Relaxed structures: Cs2K2CdP2

In Cs2K2CdP2, a fraction x of the P atoms was replaced by As. Every composition used one cell of 7 atoms with 2 of these sites, and the atoms and the lattice relaxed.

Cs2K2CdP2 (R-3m), relaxed in PBEsol (VASP):
{"group": "R-3m", "cell": {"a": 5.759, "c": 28.835}, "sites": [["Cd", "3a", 0, 0, 0], ["Cs", "6c", 0, 0, 0.2063], ["K", "6c", 0, 0, 0.3865], ["P", "6c", 0, 0, 0.0828]]}

Cs2K2CdP2 (R-3m), relaxed in LDA (GPAW):
{"group": "R-3m", "cell": {"a": 5.622, "c": 28.462}, "sites": [["Cd", "3a", 0, 0, 0], ["Cs", "6c", 0, 0, 0.2054], ["K", "6c", 0, 0, 0.3861], ["P", "6c", 0, 0, 0.0827]]}

Cs2K2CdP2 (R-3m), relaxed in mBEEF (VASP):
{"group": "R-3m", "cell": {"a": 5.859, "c": 29.564}, "sites": [["Cd", "3a", 0, 0, 0], ["Cs", "6c", 0, 0, 0.2072], ["K", "6c", 0, 0, 0.3859], ["P", "6c", 0, 0, 0.0811]]}

Cs2K2CdP2 (R-3m), relaxed in WC (SIESTA):
{"group": "R-3m", "cell": {"a": 5.753, "c": 28.726}, "sites": [["Cd", "3a", 0, 0, 0], ["Cs", "6c", 0, 0, 0.2071], ["K", "6c", 0, 0, 0.3855], ["P", "6c", 0, 0, 0.0835]]}

Cs2K2CdAsP (R3m), relaxed in PBEsol (VASP):
{"group": "R3m", "cell": {"a": 5.815, "c": 29.233}, "sites": [["As", "3a", 0, 0, 0.0831], ["Cd", "3a", 0, 0, 0.9983], ["Cs", "3a", 0, 0, 0.2076], ["Cs", "3a", 0, 0, 0.7952], ["K", "3a", 0, 0, 0.3855], ["K", "3a", 0, 0, 0.6136], ["P", "3a", 0, 0, 0.9166]]}

Cs2K2CdAsP (R3m), relaxed in r2SCAN (VASP):
{"group": "R3m", "cell": {"a": 5.882, "c": 29.733}, "sites": [["As", "3a", 0, 0, 0.0819], ["Cd", "3a", 0, 0, 0.9984], ["Cs", "3a", 0, 0, 0.2075], ["Cs", "3a", 0, 0, 0.7952], ["K", "3a", 0, 0, 0.3849], ["K", "3a", 0, 0, 0.6143], ["P", "3a", 0, 0, 0.9178]]}

Cs2K2CdAsP (R3m), relaxed in LDA (GPAW):
{"group": "R3m", "cell": {"a": 5.672, "c": 28.838}, "sites": [["As", "3a", 0, 0, 0.9169], ["Cd", "3a", 0, 0, 0.0015], ["Cs", "3a", 0, 0, 0.2038], ["Cs", "3a", 0, 0, 0.7934], ["K", "3a", 0, 0, 0.386], ["K", "3a", 0, 0, 0.6152], ["P", "3a", 0, 0, 0.0832]]}

Cs2K2CdAsP (R3m), relaxed in mBEEF (VASP):
{"group": "R3m", "cell": {"a": 5.917, "c": 29.923}, "sites": [["As", "3a", 0, 0, 0.9187], ["Cd", "3a", 0, 0, 0.0016], ["Cs", "3a", 0, 0, 0.2057], ["Cs", "3a", 0, 0, 0.7914], ["K", "3a", 0, 0, 0.3857], ["K", "3a", 0, 0, 0.6151], ["P", "3a", 0, 0, 0.0818]]}

Cs2K2CdAsP (R3m), relaxed in WC (SIESTA):
{"group": "R3m", "cell": {"a": 5.807, "c": 29.141}, "sites": [["As", "3a", 0, 0, 0.9163], ["Cd", "3a", 0, 0, 0.0019], ["Cs", "3a", 0, 0, 0.2056], ["Cs", "3a", 0, 0, 0.7915], ["K", "3a", 0, 0, 0.3852], ["K", "3a", 0, 0, 0.6153], ["P", "3a", 0, 0, 0.0841]]}

Cs2K2CdAs2 (R-3m), relaxed in PBEsol (VASP):
{"group": "R-3m", "cell": {"a": 5.87, "c": 29.626}, "sites": [["As", "6c", 0, 0, 0.0836], ["Cd", "3a", 0, 0, 0], ["Cs", "6c", 0, 0, 0.2061], ["K", "6c", 0, 0, 0.3855]]}

Cs2K2CdAs2 (R-3m), relaxed in r2SCAN (VASP):
{"group": "R-3m", "cell": {"a": 5.936, "c": 30.113}, "sites": [["As", "6c", 0, 0, 0.0825], ["Cd", "3a", 0, 0, 0], ["Cs", "6c", 0, 0, 0.206], ["K", "6c", 0, 0, 0.3849]]}

Cs2K2CdAs2 (R-3m), relaxed in LDA (GPAW):
{"group": "R-3m", "cell": {"a": 5.722, "c": 29.211}, "sites": [["As", "6c", 0, 0, 0.0835], ["Cd", "3a", 0, 0, 0], ["Cs", "6c", 0, 0, 0.2051], ["K", "6c", 0, 0, 0.3849]]}

Cs2K2CdAs2 (R-3m), relaxed in mBEEF (VASP):
{"group": "R-3m", "cell": {"a": 5.971, "c": 30.296}, "sites": [["As", "6c", 0, 0, 0.082], ["Cd", "3a", 0, 0, 0], ["Cs", "6c", 0, 0, 0.2071], ["K", "6c", 0, 0, 0.3849]]}

Cs2K2CdAs2 (R-3m), relaxed in WC (SIESTA):
{"group": "R-3m", "cell": {"a": 5.86, "c": 29.551}, "sites": [["As", "6c", 0, 0, 0.0843], ["Cd", "3a", 0, 0, 0], ["Cs", "6c", 0, 0, 0.207], ["K", "6c", 0, 0, 0.3845]]}
